Relaxed structures: P63mc ZnO(0001)A on Pmn21 AgCd2GaS4(110)

8 cells of ZnO(0001)A on 1 of AgCd2GaS4(110), with [11-20] along [001]; the film is strained by +2.2% and −4.7% in the plane and +1.1% along its normal. The learned potential PET-MAD placed the film on the substrate, for up to three pairs of terminations. DFT then relaxed up to 6 Å on each side of the interface, with the rest of the substrate held and the rest of the film rigid, and the same atoms of each slab alone.

The interface (10 Ag, 20 Cd, 10 Ga, 72 O, 40 S and 72 Zn atoms), relaxed in r2SCAN+rVV10:
224
Lattice="6.6091 0 0 0 10.6688 0 0 0 64" pbc="T T F"
S 2.608 1.434 7.58
S 5.817 4.287 8.034
Ag 0.316 2.09 8.148
Cd 3.55 3.474 8.538
S 2.611 8.671 8.778
Ga 3.265 0.118 9.269
S 5.586 0.179 9.283
Cd 0.244 8.737 9.408
Ga 6.561 4.816 10.065
S 2.227 4.896 10.125
Cd 3.289 7.12 10.633
S 5.804 6.901 10.667
S 2.552 0.924 11.315
Cd 0.01 1.098 11.428
Ag 3.278 3.331 11.849
S 5.823 3.457 11.765
Ag 0.008 7.913 12.819
S 2.542 7.794 12.959
Cd 3.335 10.179 13.257
S 5.872 10.296 13.367
Cd 0.03 4.174 14.047
S 2.567 4.301 14.145
Ga 3.316 6.408 14.592
S 5.591 6.4 14.602
Ga 0.011 0.412 15.373
S 2.287 0.42 15.363
S 5.872 2.519 15.82
Cd 3.335 2.646 15.918
S 2.567 7.193 16.598
Cd 0.03 7.31 16.708
S 5.847 9.694 17.006
Ag 3.312 9.575 17.147
Ag 0.008 3.448 18.082
S 2.542 3.329 18.222
Cd 3.335 5.713 18.52
S 5.872 5.83 18.63
Cd 0.03 10.377 19.31
S 2.567 10.504 19.408
Ga 3.316 1.943 19.856
S 5.591 1.935 19.865
Ga 0.011 6.615 20.636
S 2.287 6.623 20.626
S 5.872 8.722 21.083
Cd 3.335 8.849 21.181
S 2.567 2.727 21.862
Cd 0.03 2.844 21.971
S 5.847 5.229 22.269
Ag 3.312 5.11 22.41
Ag 0.008 9.651 23.345
S 2.542 9.532 23.485
Cd 3.335 1.248 23.784
S 5.872 1.365 23.893
Cd 0.03 5.912 24.574
S 2.567 6.039 24.671
Ga 3.316 8.146 25.119
S 5.591 8.138 25.128
Ga 0.011 2.149 25.899
S 2.287 2.157 25.89
S 5.872 4.256 26.346
Cd 3.335 4.383 26.444
S 2.567 8.931 27.125
Cd 0.03 9.047 27.234
S 5.847 0.763 27.533
Ag 3.312 0.644 27.673
S 2.491 4.856 28.806
S 5.88 7.358 28.849
Ag 6.491 4.731 28.858
Cd 3.323 7.339 28.923
Cd 0.038 1.377 29.893
S 2.509 1.022 30.036
Ga 3.26 3.116 30.213
S 5.43 3.385 30.739
Ga 6.35 8.235 30.877
S 1.962 8.333 31.401
Ag 2.866 6.04 31.452
S 5.549 10.243 31.545
S 5.289 6.587 31.941
S 2.017 3.775 32.07
Cd 3.326 10.108 33.096
Cd 6.474 4.811 33.294
Zn 6.509 10.164 33.7
Zn 1.659 2.179 33.807
Zn 1.629 7.545 33.806
Zn 3.157 4.757 33.977
Zn 4.916 7.409 34.032
Zn 4.926 2.154 34.235
O 1.585 0.311 34.26
O 4.898 0.284 34.504
O 6.607 2.942 34.497
O 1.554 5.737 34.496
O 3.283 8.326 34.475
O 6.588 8.357 34.49
O 4.771 5.525 34.637
O 3.261 2.909 34.675
Zn 1.611 0.306 36.287
Zn 1.556 5.697 36.434
Zn 3.248 8.359 36.426
Zn 4.896 0.272 36.464
Zn 6.59 3.019 36.471
Zn 4.877 5.633 36.544
Zn 6.572 8.345 36.462
Zn 3.236 2.972 36.621
O 1.575 2.106 37.124
O 4.938 2.152 37.127
O 1.61 7.53 37.133
O 4.905 7.525 37.119
O 3.219 10.195 37.118
O 6.589 10.194 37.105
O 3.184 4.844 37.158
O 6.555 4.841 37.151
Zn 1.595 2.146 39.089
Zn 4.899 2.146 39.089
Zn 3.247 4.813 39.089
Zn 6.552 4.813 39.089
Zn 1.595 7.48 39.089
Zn 4.899 7.48 39.089
Zn 3.247 10.148 39.089
Zn 6.552 10.148 39.089
O 1.595 0.3 39.753
O 4.899 0.3 39.753
O 3.247 2.967 39.753
O 6.551 2.967 39.753
O 1.595 5.634 39.753
O 4.899 5.634 39.753
O 3.247 8.301 39.753
O 6.551 8.301 39.753
Zn 1.596 0.319 41.72
Zn 4.9 0.319 41.72
Zn 3.248 2.986 41.72
Zn 6.552 2.986 41.72
Zn 1.596 5.653 41.72
Zn 4.9 5.653 41.72
Zn 3.248 8.32 41.72
Zn 6.552 8.32 41.72
O 1.596 2.164 42.381
O 4.901 2.164 42.381
O 3.248 4.832 42.381
O 6.553 4.832 42.381
O 1.596 7.499 42.381
O 4.901 7.499 42.381
O 3.248 10.166 42.381
O 6.553 10.166 42.381
Zn 1.595 2.146 44.348
Zn 4.899 2.146 44.348
Zn 3.247 4.813 44.348
Zn 6.552 4.813 44.348
Zn 1.595 7.48 44.348
Zn 4.899 7.48 44.348
Zn 3.247 10.148 44.348
Zn 6.552 10.148 44.348
O 1.595 0.3 45.011
O 4.899 0.3 45.011
O 3.247 2.967 45.011
O 6.551 2.967 45.011
O 1.595 5.634 45.011
O 4.899 5.634 45.011
O 3.247 8.301 45.011
O 6.551 8.301 45.011
Zn 1.596 0.319 46.978
Zn 4.9 0.319 46.978
Zn 3.248 2.986 46.978
Zn 6.552 2.986 46.978
Zn 1.596 5.653 46.978
Zn 4.9 5.653 46.978
Zn 3.248 8.32 46.978
Zn 6.552 8.32 46.978
O 1.596 2.164 47.64
O 4.901 2.164 47.64
O 3.248 4.832 47.64
O 6.553 4.832 47.64
O 1.596 7.499 47.64
O 4.901 7.499 47.64
O 3.248 10.166 47.64
O 6.553 10.166 47.64
Zn 1.595 2.146 49.607
Zn 4.899 2.146 49.607
Zn 3.247 4.813 49.607
Zn 6.552 4.813 49.607
Zn 1.595 7.48 49.607
Zn 4.899 7.48 49.607
Zn 3.247 10.148 49.607
Zn 6.552 10.148 49.607
O 1.595 0.3 50.27
O 4.899 0.3 50.27
O 3.247 2.967 50.27
O 6.551 2.967 50.27
O 1.595 5.634 50.27
O 4.899 5.634 50.27
O 3.247 8.301 50.27
O 6.551 8.301 50.27
Zn 4.9 0.318 52.201
Zn 6.596 2.975 52.247
Zn 1.595 5.652 52.201
Zn 3.291 8.31 52.247
Zn 1.594 0.371 52.254
Zn 3.203 2.978 52.251
Zn 4.899 5.705 52.254
Zn 6.507 8.312 52.251
O 4.902 2.18 52.808
O 3.248 4.845 52.836
O 6.553 4.84 52.835
O 1.597 7.514 52.808
O 3.249 10.174 52.835
O 6.553 10.179 52.836
O 1.593 2.18 53.073
O 4.898 7.514 53.073
Zn 4.901 1.965 54.723
Zn 1.596 7.299 54.723
Zn 0.031 4.845 54.782
Zn 3.159 4.844 54.786
Zn 3.336 10.18 54.782
Zn 6.464 10.178 54.786
Zn 1.594 2.16 55.158
Zn 4.899 7.495 55.158
O 4.898 0.256 55.486
O 1.594 5.591 55.486
O 1.598 0.223 55.559
O 3.362 2.994 55.569
O 6.431 3.002 55.572
O 4.902 5.557 55.559
O 0.057 8.329 55.569
O 3.127 8.337 55.572
Zn 4.894 3.825 56.425
Zn 1.589 9.159 56.425

The strained slab of P63mc ZnO(0001)A alone (72 O and 72 Zn atoms), relaxed in r2SCAN+rVV10:
144
Lattice="6.6091 0 0 0 10.6688 0 0 0 35.84" pbc="T T F"
Zn 1.564 2.137 6.811
Zn 4.906 2.119 6.81
Zn 3.247 4.902 6.829
Zn 1.601 7.454 6.81
Zn 4.869 7.471 6.811
Zn 6.551 10.237 6.829
O 1.619 0.284 7.092
O 4.866 0.268 7.093
O 3.24 2.986 7.092
O 6.536 2.959 7.089
O 1.562 5.603 7.093
O 4.923 5.619 7.092
O 3.231 8.293 7.089
O 6.544 8.321 7.092
Zn 1.629 0.295 9.04
Zn 4.852 0.29 9.04
Zn 6.541 3.033 9.028
Zn 1.547 5.625 9.04
Zn 4.934 5.63 9.04
Zn 3.236 8.367 9.028
Zn 3.24 2.982 9.163
Zn 6.544 8.317 9.163
O 1.577 2.16 9.731
O 4.9 2.156 9.731
O 3.241 4.843 9.734
O 1.595 7.49 9.731
O 4.881 7.495 9.731
O 6.546 10.177 9.734
O 6.543 4.831 9.775
O 3.239 10.165 9.775
Zn 1.586 2.134 11.706
Zn 4.891 2.134 11.706
Zn 3.239 4.801 11.706
Zn 6.543 4.801 11.706
Zn 1.586 7.468 11.706
Zn 4.891 7.468 11.706
Zn 3.239 10.135 11.706
Zn 6.543 10.135 11.706
O 1.586 0.287 12.369
O 4.891 0.287 12.369
O 3.238 2.955 12.369
O 6.543 2.955 12.369
O 1.586 5.622 12.369
O 4.891 5.622 12.369
O 3.238 8.289 12.369
O 6.543 8.289 12.369
Zn 1.587 0.306 14.336
Zn 4.891 0.306 14.336
Zn 3.239 2.974 14.336
Zn 6.544 2.974 14.336
Zn 1.587 5.641 14.336
Zn 4.891 5.641 14.336
Zn 3.239 8.308 14.336
Zn 6.544 8.308 14.336
O 1.587 2.152 14.997
O 4.892 2.152 14.997
O 3.24 4.819 14.997
O 6.544 4.819 14.997
O 1.587 7.487 14.997
O 4.892 7.487 14.997
O 3.24 10.154 14.997
O 6.544 10.154 14.997
Zn 1.586 2.134 16.965
Zn 4.891 2.134 16.965
Zn 3.239 4.801 16.965
Zn 6.543 4.801 16.965
Zn 1.586 7.468 16.965
Zn 4.891 7.468 16.965
Zn 3.239 10.135 16.965
Zn 6.543 10.135 16.965
O 1.586 0.287 17.628
O 4.891 0.287 17.628
O 3.238 2.955 17.628
O 6.543 2.955 17.628
O 1.586 5.622 17.628
O 4.891 5.622 17.628
O 3.238 8.289 17.628
O 6.543 8.289 17.628
Zn 1.587 0.306 19.595
Zn 4.891 0.306 19.595
Zn 3.239 2.974 19.595
Zn 6.544 2.974 19.595
Zn 1.587 5.641 19.595
Zn 4.891 5.641 19.595
Zn 3.239 8.308 19.595
Zn 6.544 8.308 19.595
O 1.587 2.152 20.256
O 4.892 2.152 20.256
O 3.24 4.819 20.256
O 6.544 4.819 20.256
O 1.587 7.487 20.256
O 4.892 7.487 20.256
O 3.24 10.154 20.256
O 6.544 10.154 20.256
Zn 1.586 2.134 22.223
Zn 4.891 2.134 22.223
Zn 3.239 4.801 22.223
Zn 6.543 4.801 22.223
Zn 1.586 7.468 22.223
Zn 4.891 7.468 22.223
Zn 3.239 10.135 22.223
Zn 6.543 10.135 22.223
O 1.586 0.287 22.887
O 4.891 0.287 22.887
O 3.238 2.955 22.887
O 6.543 2.955 22.887
O 1.586 5.622 22.887
O 4.891 5.622 22.887
O 3.238 8.289 22.887
O 6.543 8.289 22.887
Zn 4.891 0.306 24.818
Zn 1.587 5.64 24.818
Zn 1.586 0.358 24.87
Zn 3.194 2.965 24.867
Zn 6.587 2.963 24.863
Zn 4.89 5.693 24.87
Zn 3.283 8.298 24.863
Zn 6.499 8.3 24.867
O 4.893 2.168 25.424
O 1.589 7.502 25.424
O 3.24 4.833 25.453
O 6.545 4.827 25.452
O 3.24 10.162 25.452
O 6.544 10.167 25.453
O 1.585 2.168 25.69
O 4.889 7.502 25.69
Zn 4.892 1.952 27.339
Zn 1.588 7.287 27.339
Zn 0.022 4.833 27.398
Zn 3.151 4.831 27.402
Zn 3.327 10.168 27.398
Zn 6.455 10.166 27.402
Zn 1.585 2.148 27.774
Zn 4.89 7.483 27.774
O 4.89 0.244 28.102
O 1.585 5.578 28.102
O 1.589 0.21 28.176
O 3.353 2.982 28.185
O 6.422 2.99 28.189
O 4.894 5.545 28.176
O 0.049 8.317 28.185
O 3.118 8.325 28.189
Zn 4.885 3.812 29.041
Zn 1.581 9.147 29.041

The interface (10 Ag, 20 Cd, 10 Ga, 72 O, 40 S and 72 Zn atoms), relaxed in r2SCAN+rVV10:
224
Lattice="6.6091 0 0 0 10.6688 0 0 0 64" pbc="T T F"
S 2.608 1.434 7.514
S 5.817 4.287 7.967
Ag 0.316 2.09 8.082
Cd 3.55 3.474 8.471
S 2.611 8.671 8.712
Ga 3.265 0.118 9.202
S 5.586 0.179 9.216
Cd 0.244 8.737 9.342
Ga 6.561 4.816 9.998
S 2.227 4.896 10.059
S 5.804 6.901 10.6
Cd 3.289 7.12 10.566
S 2.552 0.924 11.248
Cd 0.01 1.098 11.361
S 5.823 3.457 11.698
Ag 3.278 3.331 11.783
Ag 0.008 7.913 12.752
S 2.542 7.794 12.892
Cd 3.335 10.179 13.191
S 5.872 10.296 13.3
Cd 0.03 4.174 13.981
S 2.567 4.301 14.078
Ga 3.316 6.408 14.526
S 5.591 6.4 14.535
Ga 0.011 0.412 15.306
S 2.287 0.42 15.297
S 5.872 2.519 15.754
Cd 3.335 2.646 15.851
S 2.567 7.193 16.532
Cd 0.03 7.31 16.641
S 5.847 9.694 16.94
Ag 3.312 9.575 17.08
Ag 0.008 3.448 18.015
S 2.542 3.329 18.155
Cd 3.335 5.713 18.454
S 5.872 5.83 18.563
Cd 0.03 10.377 19.244
S 2.567 10.504 19.341
Ga 3.316 1.943 19.789
S 5.591 1.935 19.799
Ga 0.011 6.615 20.569
S 2.287 6.623 20.56
S 5.872 8.722 21.017
Cd 3.335 8.849 21.114
S 2.567 2.727 21.795
Cd 0.03 2.844 21.904
S 5.847 5.229 22.203
Ag 3.312 5.11 22.343
Ag 0.008 9.651 23.278
S 2.542 9.532 23.419
Cd 3.335 1.248 23.717
S 5.872 1.365 23.826
Cd 0.03 5.912 24.507
S 2.567 6.039 24.605
Ga 3.316 8.146 25.052
S 5.591 8.138 25.062
Ga 0.011 2.149 25.832
S 2.287 2.157 25.823
S 5.872 4.256 26.28
Cd 3.335 4.383 26.378
S 2.567 8.931 27.058
Cd 0.03 9.047 27.168
S 5.847 0.763 27.466
Ag 3.312 0.644 27.606
Ag 6.608 5.312 28.491
S 2.5 5.107 28.695
Cd 3.312 7.486 29.014
S 5.859 7.651 29.105
Cd 6.531 1.36 29.841
S 2.461 1.556 29.809
S 5.436 3.629 30.017
Ga 3.189 3.644 30.322
Ga 0.063 8.418 31.088
S 2.359 8.385 31.198
Cd 3.44 0.036 31.538
S 6.011 10.467 31.755
Cd 6.498 4.365 32.12
S 2.392 4.21 32.431
Ag 3.472 6.458 32.395
S 5.938 6.898 32.623
O 3.338 0.478 33.596
O 5.343 3.282 33.574
Zn 3.567 2.259 34.493
Zn 0.019 7.61 34.741
Zn 1.855 10.442 34.748
Zn 4.894 10.366 34.705
Zn 6.58 2.38 34.828
Zn 5.084 4.781 34.849
Zn 1.829 4.859 34.985
Zn 3.407 7.535 35.118
O 0.088 9.5 35.233
O 1.635 1.602 35.406
O 1.687 6.771 35.397
O 3.419 4.013 35.526
O 5.038 6.657 35.51
O 3.371 9.359 35.55
O 5.059 1.408 35.595
O 0.186 4.229 35.64
Zn 1.708 1.445 37.342
Zn 0.075 9.456 37.277
Zn 1.701 6.751 37.443
Zn 5.027 1.403 37.493
Zn 3.4 4.016 37.468
Zn 0.105 4.073 37.549
Zn 5.049 6.722 37.492
Zn 3.372 9.45 37.508
O 0.081 2.224 38.142
O 3.35 2.189 38.136
O 1.777 4.927 38.126
O 5.032 4.885 38.136
O 0.077 7.618 38.069
O 3.371 7.556 38.094
O 5.064 10.196 38.114
O 1.691 10.258 38.075
Zn 0.076 2.258 40.073
Zn 3.381 2.258 40.073
Zn 1.729 4.926 40.073
Zn 5.033 4.926 40.073
Zn 0.076 7.593 40.073
Zn 3.381 7.593 40.073
Zn 1.729 10.26 40.073
Zn 5.033 10.26 40.073
O 1.728 1.438 40.736
O 5.033 1.438 40.736
O 0.076 4.105 40.736
O 3.381 4.105 40.736
O 1.728 6.772 40.736
O 5.033 6.772 40.736
O 0.076 9.439 40.736
O 3.381 9.439 40.736
Zn 1.729 1.419 42.703
Zn 5.034 1.419 42.703
Zn 0.077 4.086 42.703
Zn 3.381 4.086 42.703
Zn 1.729 6.753 42.703
Zn 5.034 6.753 42.703
Zn 0.077 9.42 42.703
Zn 3.381 9.42 42.703
O 0.077 2.24 43.364
O 3.382 2.24 43.364
O 1.729 4.907 43.364
O 5.034 4.907 43.364
O 0.077 7.574 43.364
O 3.382 7.574 43.364
O 1.729 10.241 43.364
O 5.034 10.241 43.364
Zn 0.076 2.258 45.332
Zn 3.381 2.258 45.332
Zn 1.729 4.926 45.332
Zn 5.033 4.926 45.332
Zn 0.076 7.593 45.332
Zn 3.381 7.593 45.332
Zn 1.729 10.26 45.332
Zn 5.033 10.26 45.332
O 1.728 1.438 45.995
O 5.033 1.438 45.995
O 0.076 4.105 45.995
O 3.381 4.105 45.995
O 1.728 6.772 45.995
O 5.033 6.772 45.995
O 0.076 9.439 45.995
O 3.381 9.439 45.995
Zn 1.729 1.419 47.962
Zn 5.034 1.419 47.962
Zn 0.077 4.086 47.962
Zn 3.381 4.086 47.962
Zn 1.729 6.753 47.962
Zn 5.034 6.753 47.962
Zn 0.077 9.42 47.962
Zn 3.381 9.42 47.962
O 0.077 2.24 48.623
O 3.382 2.24 48.623
O 1.729 4.907 48.623
O 5.034 4.907 48.623
O 0.077 7.574 48.623
O 3.382 7.574 48.623
O 1.729 10.241 48.623
O 5.034 10.241 48.623
Zn 0.076 2.258 50.59
Zn 3.381 2.258 50.59
Zn 1.729 4.926 50.59
Zn 5.033 4.926 50.59
Zn 0.076 7.593 50.59
Zn 3.381 7.593 50.59
Zn 1.729 10.26 50.59
Zn 5.033 10.26 50.59
O 1.728 1.438 51.254
O 5.033 1.438 51.254
O 0.076 4.105 51.254
O 3.381 4.105 51.254
O 1.728 6.772 51.254
O 5.033 6.772 51.254
O 0.076 9.439 51.254
O 3.381 9.439 51.254
Zn 1.716 1.419 53.222
Zn 5.043 1.422 53.223
Zn 0.077 4.051 53.212
Zn 3.379 4.086 53.213
Zn 1.739 6.756 53.223
Zn 5.021 6.753 53.222
Zn 0.075 9.42 53.213
Zn 3.382 9.386 53.212
O 0.077 2.225 53.847
O 3.381 7.559 53.847
O 3.379 2.247 53.879
O 1.736 4.89 53.894
O 5.027 4.887 53.891
O 0.074 7.581 53.879
O 1.722 10.221 53.891
O 5.04 10.224 53.894
Zn 3.373 2.059 55.84
Zn 5.293 5.039 55.819
Zn 1.473 5.052 55.823
Zn 0.068 7.393 55.84
Zn 1.989 10.373 55.819
Zn 4.777 10.386 55.823
Zn 0.078 2.235 55.893
Zn 3.382 7.569 55.893
O 1.719 1.446 56.405
O 5.035 1.464 56.399
O 1.731 6.798 56.399
O 5.023 6.781 56.405
O 0.082 4.036 56.486
O 3.387 9.37 56.486

The strained slab of P63mc ZnO(0001)A alone (72 O and 72 Zn atoms), relaxed in r2SCAN+rVV10:
144
Lattice="6.6091 0 0 0 10.6688 0 0 0 36" pbc="T T F"
O 5.026 3.191 6.549
O 1.721 8.526 6.55
Zn 3.563 2.371 7.612
Zn 6.489 2.371 7.611
Zn 5.026 4.84 7.595
Zn 0.258 7.705 7.612
Zn 3.185 7.705 7.612
Zn 1.721 10.175 7.595
O 1.721 1.471 8.053
O 5.026 6.805 8.053
Zn 1.721 4.876 8.28
Zn 5.026 10.211 8.28
O 0.054 4.125 8.546
O 3.389 4.125 8.546
O 0.084 9.46 8.546
O 3.358 9.46 8.546
O 5.026 1.393 8.555
O 1.721 6.728 8.555
Zn 1.721 1.411 10.136
Zn 5.026 6.745 10.136
Zn 5.026 1.448 10.491
Zn 0.039 4.067 10.491
Zn 3.404 4.067 10.491
Zn 1.721 6.783 10.491
Zn 0.099 9.402 10.491
Zn 3.343 9.402 10.491
O 0.127 2.201 11.051
O 3.315 2.201 11.051
O 1.721 4.9 11.086
O 5.026 4.971 11.058
O 0.01 7.536 11.051
O 3.432 7.536 11.051
O 5.026 10.235 11.086
O 1.721 10.306 11.058
Zn 0.069 2.256 13.024
Zn 3.373 2.256 13.024
Zn 1.721 4.923 13.024
Zn 5.026 4.923 13.024
Zn 0.069 7.591 13.024
Zn 3.373 7.591 13.024
Zn 1.721 10.258 13.024
Zn 5.026 10.258 13.024
O 1.721 1.435 13.687
O 5.025 1.435 13.687
O 0.069 4.103 13.687
O 3.373 4.103 13.687
O 1.721 6.77 13.687
O 5.025 6.77 13.687
O 0.069 9.437 13.687
O 3.373 9.437 13.687
Zn 1.722 1.416 15.654
Zn 5.026 1.416 15.654
Zn 0.07 4.083 15.654
Zn 3.374 4.083 15.654
Zn 1.722 6.751 15.654
Zn 5.026 6.751 15.654
Zn 0.07 9.418 15.654
Zn 3.374 9.418 15.654
O 0.07 2.237 16.315
O 3.374 2.237 16.315
O 1.722 4.905 16.315
O 5.027 4.905 16.315
O 0.07 7.572 16.315
O 3.374 7.572 16.315
O 1.722 10.239 16.315
O 5.027 10.239 16.315
Zn 0.069 2.256 18.283
Zn 3.373 2.256 18.283
Zn 1.721 4.923 18.283
Zn 5.026 4.923 18.283
Zn 0.069 7.591 18.283
Zn 3.373 7.591 18.283
Zn 1.721 10.258 18.283
Zn 5.026 10.258 18.283
O 1.721 1.435 18.946
O 5.025 1.435 18.946
O 0.069 4.103 18.946
O 3.373 4.103 18.946
O 1.721 6.77 18.946
O 5.025 6.77 18.946
O 0.069 9.437 18.946
O 3.373 9.437 18.946
Zn 1.722 1.416 20.913
Zn 5.026 1.416 20.913
Zn 0.07 4.083 20.913
Zn 3.374 4.083 20.913
Zn 1.722 6.751 20.913
Zn 5.026 6.751 20.913
Zn 0.07 9.418 20.913
Zn 3.374 9.418 20.913
O 0.07 2.237 21.574
O 3.374 2.237 21.574
O 1.722 4.905 21.574
O 5.027 4.905 21.574
O 0.07 7.572 21.574
O 3.374 7.572 21.574
O 1.722 10.239 21.574
O 5.027 10.239 21.574
Zn 0.069 2.256 23.541
Zn 3.373 2.256 23.541
Zn 1.721 4.923 23.541
Zn 5.026 4.923 23.541
Zn 0.069 7.591 23.541
Zn 3.373 7.591 23.541
Zn 1.721 10.258 23.541
Zn 5.026 10.258 23.541
O 1.721 1.435 24.205
O 5.025 1.435 24.205
O 0.069 4.103 24.205
O 3.373 4.103 24.205
O 1.721 6.77 24.205
O 5.025 6.77 24.205
O 0.069 9.437 24.205
O 3.373 9.437 24.205
Zn 1.709 1.417 26.173
Zn 5.036 1.42 26.174
Zn 0.07 4.049 26.163
Zn 3.372 4.084 26.164
Zn 1.731 6.754 26.174
Zn 5.013 6.751 26.173
Zn 0.067 9.418 26.164
Zn 3.375 9.383 26.163
O 0.069 2.223 26.798
O 3.372 2.244 26.83
O 1.728 4.888 26.845
O 5.019 4.884 26.842
O 0.067 7.579 26.83
O 3.374 7.557 26.798
O 1.715 10.219 26.842
O 5.033 10.222 26.845
Zn 3.365 2.057 28.791
Zn 0.07 2.233 28.844
Zn 1.465 5.049 28.774
Zn 5.286 5.036 28.77
Zn 0.061 7.391 28.791
Zn 3.375 7.567 28.844
Zn 1.981 10.371 28.77
Zn 4.77 10.384 28.774
O 5.028 1.462 29.35
O 1.724 6.796 29.35
O 1.711 1.444 29.356
O 0.075 4.034 29.437
O 5.016 6.778 29.356
O 3.38 9.368 29.437
